Relaxed structures: R-3m Bi(01-12) on F-43m BeS(110)

3 cells of Bi(01-12) on 4 of BeS(110), with [01-1-1] along [001]; the film is strained by +1.5% and +1.4% in the plane and −0.3% along its normal. The learned potential PET-MAD placed the film on the substrate, for up to three pairs of terminations. DFT then relaxed up to 6 Å on each side of the interface, with the rest of the substrate held and the rest of the film rigid, and the same atoms of each slab alone.

The interface (Be44Bi24S44), relaxed in r2SCAN+rVV10:
112
Lattice="0 4.8647 0 -13.7595 0 0 0 0 43.2" pbc="T T F"
S -12.042 3.59 6.516
S -8.602 3.59 6.516
S -5.162 3.59 6.516
S -1.722 3.59 6.516
Be -10.322 4.526 7.007
Be -6.882 4.526 7.007
Be -3.442 4.526 7.007
Be -0.002 4.526 7.007
S -13.758 1.22 8.324
S -10.318 1.22 8.324
S -6.878 1.22 8.324
S -3.438 1.22 8.324
Be -12.037 2.434 8.266
Be -8.597 2.434 8.266
Be -5.158 2.434 8.266
Be -1.718 2.434 8.266
S -12.039 3.641 10.022
S -8.599 3.641 10.022
S -5.159 3.641 10.022
S -1.719 3.641 10.022
Be -10.319 4.861 10.053
Be -6.879 4.861 10.053
Be -3.439 4.861 10.053
Be 0.001 4.861 10.053
S -10.32 1.216 11.746
S -6.88 1.216 11.746
S -3.44 1.216 11.746
S 0 1.216 11.746
Be -12.04 2.432 11.746
Be -8.6 2.432 11.746
Be -5.16 2.432 11.746
Be -1.72 2.432 11.746
Be -10.32 0 13.466
Be -6.88 0 13.466
Be -3.44 0 13.466
Be 0 0 13.466
S -12.04 3.648 13.466
S -8.6 3.648 13.466
S -5.16 3.648 13.466
S -1.72 3.648 13.466
S -10.32 1.216 15.185
S -6.88 1.216 15.185
S -3.44 1.216 15.185
S 0 1.216 15.185
Be -12.04 2.432 15.185
Be -8.6 2.432 15.185
Be -5.16 2.432 15.185
Be -1.72 2.432 15.185
Be -10.32 0 16.905
Be -6.88 0 16.905
Be -3.44 0 16.905
Be 0 0 16.905
S -12.04 3.648 16.905
S -8.6 3.648 16.905
S -5.16 3.648 16.905
S -1.72 3.648 16.905
S -10.32 1.216 18.625
S -6.88 1.216 18.625
S -3.44 1.216 18.625
S 0 1.216 18.625
Be -12.04 2.432 18.625
Be -8.6 2.432 18.625
Be -5.16 2.432 18.625
Be -1.72 2.432 18.625
Be -3.441 0.002 20.337
S -12.04 3.641 20.348
S -8.6 3.642 20.347
S -5.16 3.645 20.349
S -1.721 3.644 20.348
Be -10.32 4.861 20.327
Be -6.879 4.864 20.332
Be -0.001 4.863 20.33
S -10.321 1.225 22.059
S -6.879 1.231 22.063
S -3.441 1.232 22.071
S -0.002 1.23 22.061
Be -12.041 2.44 22.11
Be -8.599 2.441 22.109
Be -5.158 2.45 22.115
Be -1.724 2.448 22.112
Be -13.751 4.583 23.429
Be -10.323 4.566 23.413
Be -6.891 4.593 23.441
Be -3.438 4.617 23.483
S -8.604 3.604 23.849
S -1.715 3.619 23.848
S -12.039 3.601 23.853
S -5.165 3.623 23.851
Bi -3.287 1.096 26.914
Bi -12.468 1.081 26.976
Bi -7.851 1.087 26.958
Bi -10.163 3.097 27.195
Bi -5.574 3.117 27.245
Bi -0.988 3.111 27.232
Bi -12.46 0.675 30.01
Bi -7.864 0.679 29.996
Bi -3.284 0.688 29.965
Bi -10.159 3.494 30.196
Bi -5.567 3.505 30.247
Bi -1.003 3.502 30.234
Bi -12.456 0.889 33.583
Bi -7.87 0.889 33.583
Bi -3.283 0.889 33.583
Bi -10.163 2.933 33.593
Bi -5.576 2.933 33.593
Bi -0.99 2.933 33.593
Bi -12.462 0.533 36.627
Bi -7.876 0.533 36.627
Bi -3.289 0.533 36.627
Bi -10.17 3.39 36.653
Bi -5.583 3.39 36.653
Bi -0.997 3.39 36.653

The strained slab of R-3m Bi(01-12) alone (Bi24), relaxed in r2SCAN+rVV10:
24
Lattice="0 4.8647 0 -13.7595 0 0 0 0 23.04" pbc="T T F"
Bi -12.469 1.173 6.77
Bi -7.882 1.173 6.771
Bi -3.296 1.172 6.769
Bi -10.176 3.19 6.78
Bi -5.589 3.19 6.78
Bi -1.003 3.189 6.78
Bi -12.468 0.787 9.792
Bi -7.881 0.787 9.793
Bi -3.294 0.787 9.791
Bi -10.175 3.596 9.81
Bi -5.588 3.596 9.81
Bi -1.001 3.596 9.81
Bi -12.441 1.371 13.248
Bi -7.855 1.371 13.248
Bi -3.268 1.371 13.248
Bi -10.148 3.415 13.257
Bi -5.561 3.415 13.257
Bi -0.975 3.415 13.257
Bi -12.448 1.015 16.292
Bi -7.861 1.015 16.292
Bi -3.275 1.015 16.292
Bi -10.155 3.872 16.317
Bi -5.569 3.872 16.317
Bi -0.982 3.872 16.317
